Relaxed structures from a DFT study of these cases:
- an inhibitor layer of butylphosphonic acid (bound by BuPO3H2 → PC4H10O3* + ½ H2) on bare Co(0001)
- a full inhibitor layer of butylphosphonic acid (bound by BuPO3H2 → PC4H10O3* + ½ H2) on bare Co(0001)

They can include metastable forms and reference structures, such as a clean host or a free molecule. Learned potentials proposed many of the starting structures, and made any amorphous part.

A slab (C4Co112H10O3P, net moment 200.7 μB), relaxed in r2SCAN+rVV10 with the first 56 atoms held:
130
Lattice="13.0347 0 0 -6.5174 11.2884 0 0 0 27.5" pbc="T T F"
Co 3.724 0.537 6
Co 10.242 0.537 6
Co -0.466 1.344 6
Co 6.052 1.344 6
Co 1.862 2.15 6
Co 8.38 2.15 6
Co 4.19 2.957 6
Co 10.707 2.957 6
Co 0 3.763 6
Co 6.517 3.763 6
Co 2.328 4.569 6
Co 8.845 4.569 6
Co -1.862 5.375 6
Co 4.655 5.375 6
Co 0.465 6.182 6
Co 6.983 6.182 6
Co -3.724 6.988 6
Co 2.793 6.988 6
Co -1.397 7.794 6
Co 5.121 7.794 6
Co 0.931 8.601 6
Co 7.448 8.601 6
Co -3.259 9.407 6
Co 3.259 9.407 6
Co -0.931 10.213 6
Co 5.586 10.213 6
Co -5.121 11.02 6
Co 1.397 11.02 6
Co 5.121 0.269 8.001
Co 11.638 0.269 8.001
Co 0.931 1.075 8.001
Co 7.448 1.075 8.001
Co 3.259 1.881 8.001
Co 9.776 1.881 8.001
Co -0.931 2.688 8.001
Co 5.586 2.688 8.001
Co 1.397 3.494 8.001
Co 7.914 3.494 8.001
Co 3.724 4.3 8.001
Co 10.242 4.3 8.001
Co -0.465 5.107 8.001
Co 6.052 5.107 8.001
Co 1.862 5.913 8.001
Co 8.38 5.913 8.001
Co -2.328 6.719 8.001
Co 4.19 6.719 8.001
Co 0 7.526 8.001
Co 6.517 7.526 8.001
Co -4.19 8.332 8.001
Co 2.328 8.332 8.001
Co -1.862 9.138 8.001
Co 4.655 9.138 8.001
Co 0.466 9.945 8.001
Co 6.983 9.945 8.001
Co -3.724 10.751 8.001
Co 2.793 10.751 8.001
Co 3.73 0.544 10.056
Co 10.248 0.546 10.054
Co -0.447 1.346 10.075
Co 6.064 1.356 10.055
Co 1.863 2.151 10.078
Co 8.388 2.159 10.064
Co 4.202 2.97 10.055
Co 10.718 2.961 10.059
Co 0.008 3.773 10.059
Co 6.528 3.772 10.064
Co 2.337 4.576 10.058
Co 8.855 4.575 10.057
Co -1.853 5.38 10.055
Co 4.663 5.384 10.064
Co 0.472 6.19 10.058
Co 6.988 6.189 10.051
Co -3.719 7.001 10.064
Co 2.799 6.997 10.062
Co -1.396 7.812 10.076
Co 5.127 7.8 10.051
Co 0.941 8.608 10.057
Co 7.465 8.618 10.088
Co -3.25 9.406 10.099
Co 3.264 9.417 10.057
Co -0.93 10.213 10.077
Co 5.6 10.22 10.063
Co -5.122 11.027 10.099
Co 1.401 11.03 10.058
Co 5.155 0.305 11.974
Co 11.604 0.282 11.971
Co 7.463 1.08 11.99
Co 3.292 1.921 11.974
Co 9.78 1.894 11.987
Co -0.926 2.695 11.982
Co 5.6 2.701 11.992
Co 1.408 3.503 11.983
Co 7.919 3.495 11.99
Co 3.73 4.317 11.99
Co 10.241 4.298 11.985
Co -0.45 5.109 11.986
Co 6.055 5.107 11.986
Co 1.87 5.919 11.984
Co 8.378 5.906 11.972
Co -2.307 6.685 11.971
Co 4.188 6.725 11.985
Co 0.008 7.528 11.98
Co 6.509 7.518 11.968
Co -4.199 8.276 12.049
Co 2.326 8.337 11.986
Co 4.648 9.137 11.973
Co 6.933 9.926 12.048
Co 0.471 9.954 11.981
Co -3.672 10.811 12.005
Co 2.793 10.752 11.984
Co 0.926 1.121 12.081
Co -1.817 9.136 12.084
O -3.344 9.268 13.682
O -5.236 10.913 13.676
P -4.198 10.2 14.57
H 3.726 0.527 14.687
H 6.342 8.66 14.728
H 7.658 7.503 14.757
H 6.027 5.658 15.342
H 4.708 6.823 15.307
O -3.286 11.249 15.309
C 7.1 8.211 15.382
C 5.475 6.381 15.949
C -4.987 9.302 15.887
C 6.405 7.451 16.504
H -4.189 8.881 16.507
H -5.519 10.04 16.495
H 4.97 5.834 16.747
H 5.841 8.156 17.124
H 7.158 6.995 17.156

A slab (C24Co112H60O18P6, net moment 202.2 μB), relaxed in r2SCAN+rVV10 with the first 56 atoms held:
220
Lattice="13.0347 0 0 -6.5174 11.2884 0 0 0 27.5" pbc="T T F"
Co 3.724 0.537 6
Co 10.242 0.537 6
Co -0.466 1.344 6
Co 6.052 1.344 6
Co 1.862 2.15 6
Co 8.38 2.15 6
Co 4.19 2.957 6
Co 10.707 2.957 6
Co 0 3.763 6
Co 6.517 3.763 6
Co 2.328 4.569 6
Co 8.845 4.569 6
Co -1.862 5.375 6
Co 4.655 5.375 6
Co 0.465 6.182 6
Co 6.983 6.182 6
Co -3.724 6.988 6
Co 2.793 6.988 6
Co -1.397 7.794 6
Co 5.121 7.794 6
Co 0.931 8.601 6
Co 7.448 8.601 6
Co -3.259 9.407 6
Co 3.259 9.407 6
Co -0.931 10.213 6
Co 5.586 10.213 6
Co -5.121 11.02 6
Co 1.397 11.02 6
Co 5.121 0.269 8.001
Co 11.638 0.269 8.001
Co 0.931 1.075 8.001
Co 7.448 1.075 8.001
Co 3.259 1.881 8.001
Co 9.776 1.881 8.001
Co -0.931 2.688 8.001
Co 5.586 2.688 8.001
Co 1.397 3.494 8.001
Co 7.914 3.494 8.001
Co 3.724 4.3 8.001
Co 10.242 4.3 8.001
Co -0.465 5.107 8.001
Co 6.052 5.107 8.001
Co 1.862 5.913 8.001
Co 8.38 5.913 8.001
Co -2.328 6.719 8.001
Co 4.19 6.719 8.001
Co 0 7.526 8.001
Co 6.517 7.526 8.001
Co -4.19 8.332 8.001
Co 2.328 8.332 8.001
Co -1.862 9.138 8.001
Co 4.655 9.138 8.001
Co 0.466 9.945 8.001
Co 6.983 9.945 8.001
Co -3.724 10.751 8.001
Co 2.793 10.751 8.001
Co 0.017 3.783 10.047
Co 2.327 4.576 10.028
Co 8.847 4.574 10.025
Co -1.833 5.363 10.042
Co 4.682 5.364 10.036
Co -3.709 7.017 10.04
Co 2.806 7.008 10.032
Co -1.355 7.814 10.046
Co 5.159 7.82 10.037
Co -0.933 10.232 10.04
Co 5.58 10.232 10.042
Co -5.111 11.048 10.021
Co 1.408 11.042 10.024
Co 3.762 0.568 10.071
Co 10.274 0.566 10.078
Co -0.434 1.347 10.061
Co 6.084 1.348 10.059
Co 4.183 2.939 10.063
Co 10.698 2.934 10.063
Co 6.535 3.784 10.051
Co 0.447 6.19 10.108
Co 6.964 6.188 10.094
Co 0.956 8.582 10.058
Co 7.472 8.59 10.05
Co -3.26 9.419 10.07
Co 3.262 9.417 10.073
Co 1.869 2.135 10.156
Co 8.388 2.134 10.157
Co -0.913 2.689 11.925
Co 5.607 2.689 11.924
Co 3.751 4.333 11.925
Co 10.268 4.321 11.921
Co 1.9 5.944 11.921
Co 8.416 5.934 11.909
Co -2.299 6.693 11.898
Co 4.224 6.705 11.887
Co 0.488 9.936 11.897
Co 7.006 9.955 11.891
Co -3.743 10.826 11.915
Co 2.777 10.804 11.924
Co 5.098 0.244 12.044
Co 11.621 0.246 12.044
Co 1.415 3.528 12.003
Co 7.931 3.521 12.007
Co 6.573 7.576 12.049
Co -1.845 9.111 11.959
Co 4.683 9.105 11.98
Co 0.862 1.022 12.125
Co 7.376 1.003 12.103
Co -0.444 5.081 12.097
Co 6.066 5.095 12.095
Co 0.044 7.571 12.094
Co -4.132 8.35 12.096
Co 2.394 8.343 12.068
Co 3.274 1.979 12.196
Co 9.787 1.968 12.216
O 3.903 0.079 13.748
O 10.379 0.087 13.716
O 8.755 3.033 13.793
O 2.301 3.085 13.765
O -2.928 8.842 13.832
O 3.732 8.826 13.89
O 6.8 7.658 14.03
O 6.229 5.174 14.127
O -0.032 7.652 14.097
O -0.308 5.125 14.156
O 7.516 0.866 14.265
O 1.058 0.95 14.313
H -2.547 7.449 14.554
P -2.86 10.15 14.655
P 3.714 10.163 14.66
P 7.928 2.229 14.82
H 6.469 3.906 14.804
P -0.626 6.466 14.824
H 4.342 7.521 14.825
P 1.539 2.298 14.856
H 0.046 3.941 14.883
P 6.263 6.517 14.868
O -2.208 6.582 14.913
H 1.746 10.99 14.961
H -4.785 11.085 14.963
H 5.948 9.901 15.249
O 6.667 3.019 15.286
H -0.672 9.636 15.293
O 0.339 3.11 15.424
O 4.807 6.855 15.396
O 2.362 10.323 15.431
O -4.197 10.37 15.426
H 3.584 1.661 15.77
C 5.047 10.087 15.847
H 9.913 1.632 15.851
H 8.254 5.964 15.89
C -1.567 9.907 15.864
H 3.356 4.169 16.076
H 11.973 0.89 16.179
C 2.693 2.117 16.208
H 2.1 6.464 16.154
H 1.366 8.052 16.22
H 5.552 0.647 16.267
C 8.981 2.037 16.251
H 9.56 4.117 16.302
C 7.3 6.309 16.307
H 7.669 8.428 16.431
H -1.864 9.009 16.422
H 4.876 9.177 16.431
C -0.036 6.449 16.526
C 1.355 7.064 16.69
C -1.286 11.053 16.83
C 5.235 11.285 16.772
H 8.56 1.276 16.915
H 2.293 1.417 16.946
C 3.063 3.454 16.854
H -0.067 5.417 16.892
H 6.91 5.493 16.922
C 9.265 3.333 17.008
H -0.761 7.016 17.12
C 7.521 7.587 17.114
H -5.756 10.797 17.209
H 10.827 0.189 17.322
H 5.083 2.913 17.304
H 0.715 10.423 17.306
H 4.317 0.039 17.364
H 2.185 3.877 17.356
H -3.433 7.195 17.408
H 11.296 2.873 17.497
H 8.351 3.678 17.503
H 6.627 7.811 17.707
C 4.212 3.296 17.844
H 4.761 5.388 17.798
H 3.852 7.531 17.776
C -0.209 10.669 17.84
C 6.368 11.038 17.763
C 10.378 3.136 18.03
C -4.297 7.471 18.026
H 2.906 9.009 17.976
H 0.314 1.839 18.131
H -3.837 9.587 18.096
C 1.748 7.193 18.157
H -2.201 5.238 18.287
C 3.035 7.986 18.341
H 6.83 1.42 18.378
H -0.516 9.751 18.356
H 6.134 10.145 18.355
C 4.571 4.604 18.535
H 3.948 2.538 18.591
H 1.85 6.196 18.599
C 0.106 0.926 18.695
H 10.134 2.276 18.665
H 8.594 6.643 18.728
H 0.934 7.686 18.702
C -3.996 8.755 18.787
C 6.566 0.478 18.865
C -2.415 4.36 18.9
H 5.462 4.498 19.158
H 3.758 4.953 19.176
H 0.96 0.732 19.349
H 12.274 1.127 19.33
H 3.334 8.035 19.39
H -3.101 8.651 19.406
H -4.825 9.03 19.445
H 7.379 0.209 19.543
H 5.675 0.667 19.469
H 9.743 4.59 19.51
H -1.569 4.207 19.574

A slab (C28Co112H70O21P7, net moment 202 μB), relaxed in r2SCAN+rVV10 with the first 56 atoms held:
238
Lattice="13.0347 0 0 -6.5174 11.2884 0 0 0 27.5" pbc="T T F"
Co 3.724 0.537 6
Co 10.242 0.537 6
Co -0.466 1.344 6
Co 6.052 1.344 6
Co 1.862 2.15 6
Co 8.38 2.15 6
Co 4.19 2.957 6
Co 10.707 2.957 6
Co 0 3.763 6
Co 6.517 3.763 6
Co 2.328 4.569 6
Co 8.845 4.569 6
Co -1.862 5.375 6
Co 4.655 5.375 6
Co 0.465 6.182 6
Co 6.983 6.182 6
Co -3.724 6.988 6
Co 2.793 6.988 6
Co -1.397 7.794 6
Co 5.121 7.794 6
Co 0.931 8.601 6
Co 7.448 8.601 6
Co -3.259 9.407 6
Co 3.259 9.407 6
Co -0.931 10.213 6
Co 5.586 10.213 6
Co -5.121 11.02 6
Co 1.397 11.02 6
Co 5.121 0.269 8.001
Co 11.638 0.269 8.001
Co 0.931 1.075 8.001
Co 7.448 1.075 8.001
Co 3.259 1.881 8.001
Co 9.776 1.881 8.001
Co -0.931 2.688 8.001
Co 5.586 2.688 8.001
Co 1.397 3.494 8.001
Co 7.914 3.494 8.001
Co 3.724 4.3 8.001
Co 10.242 4.3 8.001
Co -0.465 5.107 8.001
Co 6.052 5.107 8.001
Co 1.862 5.913 8.001
Co 8.38 5.913 8.001
Co -2.328 6.719 8.001
Co 4.19 6.719 8.001
Co 0 7.526 8.001
Co 6.517 7.526 8.001
Co -4.19 8.332 8.001
Co 2.328 8.332 8.001
Co -1.862 9.138 8.001
Co 4.655 9.138 8.001
Co 0.466 9.945 8.001
Co 6.983 9.945 8.001
Co -3.724 10.751 8.001
Co 2.793 10.751 8.001
Co 10.253 0.544 10.032
Co -0.447 1.362 10.037
Co 6.05 1.354 10.012
Co 8.391 2.186 10.031
Co -3.719 6.986 10.047
Co 2.811 6.995 10.027
Co -1.391 7.807 10.02
Co 5.134 7.811 10.035
Co 7.472 8.627 10.04
Co -3.239 9.442 10.037
Co 3.704 0.55 10.131
Co 1.886 2.171 10.078
Co 4.166 2.968 10.109
Co 10.737 2.973 10.052
Co 0.016 3.78 10.096
Co 6.537 3.78 10.083
Co 2.349 4.582 10.069
Co 8.85 4.571 10.111
Co -1.833 5.381 10.066
Co 4.679 5.352 10.078
Co 0.459 6.181 10.073
Co 7.001 6.168 10.058
Co 0.937 8.628 10.053
Co 3.284 9.418 10.064
Co -0.899 10.236 10.057
Co 5.609 10.202 10.079
Co -5.11 11.016 10.085
Co 1.424 11.005 10.063
Co 11.67 0.26 11.911
Co 0.96 1.093 11.932
Co 7.453 1.099 11.879
Co 9.77 1.89 11.921
Co 5.6 2.713 11.923
Co 1.884 5.966 11.949
Co 4.227 6.725 11.908
Co -2.29 6.765 11.946
Co 6.576 7.514 11.889
Co -4.168 8.334 11.926
Co 2.314 8.344 11.946
Co -1.841 9.149 11.927
Co 5.145 0.302 11.978
Co -0.966 2.661 12.029
Co 1.392 3.508 12.02
Co 10.273 4.338 11.987
Co 0.01 7.583 11.967
Co 4.619 9.081 12.049
Co 2.852 10.798 11.995
Co 7.906 3.458 12.081
Co 3.711 4.337 12.092
Co -0.449 5.101 12.083
Co 6.091 5.148 12.067
Co 8.457 5.939 12.067
Co 6.955 9.926 12.074
Co 0.474 10.016 12.082
Co -3.761 10.682 12.088
Co 3.318 1.892 12.215
O 1.287 7.206 13.553
O 4.576 1.082 13.739
O 9.619 5.286 13.719
O 1.508 2.467 13.801
O 9.437 0.18 13.913
O -0.988 2.225 14.042
O -0.317 5.325 14.088
O 5.951 5.532 14.086
O 4.533 8.599 14.146
O 6.665 9.955 14.063
O 0.632 10.386 14.078
O -3.813 10.726 14.093
O 8.05 3.384 14.196
O 3.677 4.382 14.204
P 3.917 0.077 14.723
P 0.653 6.332 14.672
H 6.364 6.84 14.698
H -0.666 10.298 14.725
P 0.36 2.125 14.773
H 10.945 2.947 14.761
H 6.688 3.274 14.799
P 9.137 4.285 14.791
P 1.918 10.778 14.823
H -5.948 11.199 14.77
P 5.011 4.629 14.898
H 2.475 5.117 14.911
P 5.831 8.971 14.874
H 3.269 9.075 14.909
O 5.748 3.282 15.203
O 6.664 7.683 15.185
O -1.587 10.257 15.165
O 0.6 0.72 15.384
O 10.307 3.448 15.381
H -0.976 7.872 15.358
O 1.819 5.652 15.468
O 2.542 9.494 15.477
H 7.369 1.332 15.818
H 7.825 5.898 15.937
C -0.127 7.401 15.864
H 2.906 1.796 15.988
H -0.248 4.026 16.019
H 0.596 8.191 16.089
C 8.011 0.538 16.213
C 3.583 0.975 16.233
C 8.604 5.198 16.236
H 4.93 10.647 16.228
C 0.242 3.092 16.283
H 4.099 6.3 16.275
H 8.941 1.022 16.534
H 4.542 1.432 16.501
C 4.714 5.418 16.478
H 9.47 5.812 16.512
C 5.507 9.746 16.459
H 1.239 3.34 16.653
H 5.679 5.782 16.841
H 6.473 10.099 16.833
H 11.582 1.877 16.885
H -1.277 5.892 16.893
H -0.103 10.623 17.034
H 3.138 4.09 17.124
C -0.569 6.69 17.141
H 3.917 8.423 17.11
H -4.41 10.941 17.068
H 7.272 3.762 17.151
C -0.572 2.336 17.346
C 3.047 0.12 17.375
C 8.164 4.337 17.421
C 0.817 11.106 17.379
C 4.048 4.538 17.533
C 4.8 8.915 17.526
H 0.295 6.201 17.606
H -2.766 10.595 17.586
H 0.024 1.511 17.747
H 8.944 3.604 17.656
H -2.134 8.05 17.71
H 1.471 10.308 17.747
H 4.713 3.707 17.793
H 5.468 8.125 17.884
H 6.333 1.556 18.149
H -1.686 4.02 18.053
C -1.208 7.649 18.139
H -0.544 8.509 18.282
H 3.744 10.613 18.293
H 2.171 1.791 18.399
H 7.135 5.95 18.412
C 7 0.769 18.522
C -1.038 3.244 18.474
H 3.029 6.16 18.486
C 2.82 0.942 18.638
C 7.872 5.177 18.66
C 4.362 9.799 18.69
H 7.914 1.28 18.848
C 3.696 5.341 18.778
H -0.18 3.767 18.912
H 8.78 5.718 18.949
H 3.773 1.375 18.964
H 10.376 1.966 19.133
H 5.243 10.28 19.132
H 4.605 5.814 19.169
H 2.684 8.593 19.338
H -2.123 6.109 19.367
H -1.081 10.839 19.398
H 2.12 4.041 19.499
C -1.484 6.988 19.482
H -5.28 11.005 19.463
C 11.247 2.478 19.554
H 6.447 3.817 19.568
C 6.357 0.055 19.702
C 2.206 0.125 19.765
C 7.371 4.341 19.83
C 3.588 9.042 19.758
C 3.041 4.502 19.864
H -0.554 6.652 19.948
H 11.884 1.716 20.011
H -3.669 10.57 20.033
H 8.107 3.585 20.113
H 0.511 10.585 20.112
H 3.702 3.696 20.193
H -1.978 7.671 20.175
H 4.188 8.234 20.184
H 10.894 3.14 20.348
H 6.106 0.75 20.507
H 3.285 9.701 20.575
H 2.051 0.727 20.663
H 7.168 4.957 20.708
H 2.789 5.105 20.738
